Relaxed surfaces of NSrF2RbCa (P3m1)

Miller indices refer to the conventional cell with roughly a = 3.7 Å, c = 9.4 Å. A slab's termination, or an adsorbate's site, needn't be the most stable one. Unless it was free, the lattice is the bulk crystal's, which may come from another functional.

A (0001) slab (4 Ca, 8 F, 4 N, 4 Rb and 4 Sr atoms), relaxed in r2SCAN with the first 14 atoms held:
24
Lattice="3.6869 0 0 0 6.3859 0 0 0 34.7292" pbc="T T F"
N 0 0 12.483
N 1.843 3.193 12.483
Sr 0 2.129 13.881
Sr 1.843 5.322 13.881
F 1.843 1.064 15.588
F 0 4.257 15.588
Rb 0 0 17.365
Rb 1.843 3.193 17.365
F 0 2.129 19.094
F 1.843 5.322 19.094
Ca 1.843 1.064 20.694
Ca 0 4.257 20.694
N 0 0 21.897
N 1.843 3.193 21.897
Rb 0 0.109 8.13
F 1.843 5.47 9.721
F 0 2.054 9.874
Ca 1.843 1.098 11.226
Ca 0 4.212 11.196
Sr 0 2.109 23.325
Sr 1.843 5.348 23.377
F 1.843 1.156 24.834
F 0 4.133 24.969
Rb 1.843 3.093 26.6

A (11-20) slab (6 Ca, 12 F, 6 N, 6 Rb and 6 Sr atoms), relaxed in r2SCAN with the first 12 atoms held:
36
Lattice="6.3859 0 0 0 9.4146 0 0 0 25.1172" pbc="T T F"
Sr 2.129 1.395 11.637
F 4.257 3.102 11.637
Rb 0 4.879 11.637
F 2.129 6.609 11.637
Ca 4.257 8.209 11.637
N 0 9.412 11.637
Sr 5.322 1.395 13.48
F 1.064 3.102 13.48
Rb 3.193 4.879 13.48
F 5.322 6.609 13.48
Ca 1.064 8.209 13.48
N 3.193 9.412 13.48
Rb 0.963 7.333 6.083
F 3.228 6.591 7.176
Sr 2.029 1.272 8.04
F 3.937 2.768 8.1
N 0.1 9.107 8.088
Ca 4.48 8.005 8.34
Rb 3.126 4.868 9.349
Sr 5.308 1.454 9.657
F 1.096 2.866 9.725
N 3.189 9.334 9.751
F 5.261 6.67 10.017
Ca 1.049 8.139 9.997
F 2.068 6.67 15.1
Ca 4.242 8.139 15.12
F 4.289 2.866 15.392
N 6.382 9.334 15.367
Sr 2.115 1.454 15.461
Rb 6.319 4.868 15.768
Ca 1.287 8.005 16.777
F 0.744 2.768 17.017
N 3.293 9.107 17.029
Sr 5.222 1.272 17.077
F 0.035 6.591 17.941
Rb 4.156 7.333 19.034

A (0001) slab (2 Ca, 4 F, 2 N, 2 Rb and 2 Sr atoms), relaxed in r2SCAN with the first 6 atoms held:
12
Lattice="3.6869 0 0 -1.8434 3.1929 0 0 0 32.9527" pbc="T T F"
N 0 0 12.483
Sr 0 2.129 13.881
F 1.843 1.064 15.588
Rb 0 0 17.365
F 0 2.129 19.094
Ca 1.843 1.064 20.694
Rb 0 0 7.954
F 0 2.129 9.643
Ca 1.843 1.064 11.292
N 0 0 21.804
Sr 0 2.129 23.529
F 1.843 1.064 24.578

A (01-12) slab (5 Ca, 10 F, 5 N, 5 Rb and 5 Sr atoms), relaxed in r2SCAN with the first 6 atoms held:
30
Lattice="3.6869 0 0 0 11.376 0 0 0 26.771" pbc="T T F"
Ca 0 0.197 13.235
Rb 0 7.622 13.342
F 1.843 9.651 13.252
N 1.843 1.79 13.44
Sr 0 3.545 13.536
F 1.843 5.555 13.459
Rb 0 3.91 7.835
F 1.843 6.045 8.065
F 1.843 1.851 8.175
Ca 0 8.002 8.26
Sr 0 11.228 8.251
N 1.843 9.446 8.375
F 0 7.783 10.649
F 0 3.688 10.67
Rb 1.843 5.722 10.709
Ca 1.843 9.785 10.703
N 0 11.353 10.806
Sr 1.843 1.745 10.854
Ca 1.843 2.005 15.902
N 0 3.622 16.034
F 0 0.138 16.057
Sr 1.843 5.404 16.101
Rb 1.843 9.482 16.076
F 0 7.401 16.158
F 1.843 1.944 18.44
Ca 0 3.804 18.392
N 1.843 5.466 18.548
Sr 0 7.084 18.838
F 1.843 9.14 18.783
Rb 0 11.317 18.867

A (01-11) slab (10 Ca, 20 F, 10 N, 10 Rb and 10 Sr atoms), relaxed in r2SCAN with the first 26 atoms held:
60
Lattice="7.3738 0 0 -1.8434 9.9413 0 0 0 31.0189" pbc="T T F"
N 1.843 1.023 12.542
N 5.53 1.023 12.542
Sr 0 2.689 13.101
Sr 3.687 2.689 13.101
F 1.843 4.647 13.56
F 5.53 4.647 13.56
Rb 0 6.671 13.998
Rb 3.687 6.671 13.998
F 1.843 8.651 14.45
F 5.53 8.651 14.45
Ca 1.843 0.567 14.944
Ca 5.53 0.567 14.944
N 0 2.048 15.566
N 3.687 2.048 15.566
Sr 1.843 3.714 16.124
Sr 5.53 3.714 16.124
F 0 5.673 16.584
F 3.687 5.673 16.584
Rb 1.843 7.697 17.021
Rb 5.53 7.697 17.021
F 0 9.677 17.474
F 3.687 9.677 17.474
Ca 0 1.593 17.968
Ca 3.687 1.593 17.968
N 1.843 3.074 18.589
N 5.53 3.074 18.589
Rb 5.529 4.839 7.392
F -0.159 6.282 8.66
F 3.845 6.286 8.659
Ca -0.012 8.463 9.273
Ca 3.699 8.466 9.275
N 1.84 9.759 9.702
N 5.534 9.774 9.709
Sr 1.846 1.604 10.089
Sr 5.527 1.591 10.12
Rb 1.843 5.504 10.435
F -0.041 3.406 10.486
F 3.726 3.407 10.489
Rb 5.53 5.566 10.843
F 0.009 7.638 11.505
F 3.675 7.635 11.503
Ca 1.837 9.434 12.051
Ca 5.537 9.453 12.059
Sr 0.001 4.792 19.126
Sr 3.686 4.783 19.138
F 1.845 6.692 19.671
F 5.527 6.678 19.712
Rb -0.038 8.735 20.242
Rb 3.724 8.749 20.241
F 0.011 0.868 20.398
F 3.673 0.736 20.881
Ca 1.82 2.607 20.9
Ca 5.551 2.626 20.917
N -0.015 4.15 21.487
N 3.703 4.134 21.498
Sr 1.844 5.614 22.234
Sr 5.531 5.689 22.211
F 0.14 7.482 22.659
F 3.545 7.486 22.651
Rb 1.84 9.43 23.401
